Relaxed structures from a DFT study of gaseous Ti(OMe); name: methoxotitanium

They can include metastable forms and fragments. An ion may have rearranged or come apart. Learned potentials proposed many of the starting structures.

The neutral form of Ti(OMe) (1 C, 3 H, 1 O and 1 Ti atoms, quartet), relaxed in ωB97X-D3(BJ):
6
pbc="F F F"
Ti 0.016 -1.385 2.246
C -0.003 0.299 -0.486
O -0.005 -0.418 0.706
H -0.266 1.35 -0.311
H 0.987 0.271 -0.959
H -0.729 -0.118 -1.195

The cation of Ti(OMe) (1 C, 3 H, 1 O and 1 Ti atoms, charge +1, triplet), relaxed in ωB97X-D3(BJ):
6
pbc="F F F"
Ti 0.02 -1.339 2.183
C -0.005 0.308 -0.502
O 0.007 -0.443 0.713
H -0.282 1.337 -0.272
H 0.992 0.274 -0.942
H -0.733 -0.138 -1.18

The anion of Ti(OMe) (1 C, 3 H, 1 O and 1 Ti atoms, charge -1, triplet), relaxed in ωB97X-D3(BJ):
6
pbc="F F F"
Ti 0.222 -1.546 2.054
C -0.045 0.313 -0.441
O 0.001 -0.058 0.891
H -0.249 1.393 -0.542
H 0.906 0.115 -0.965
H -0.835 -0.217 -0.999
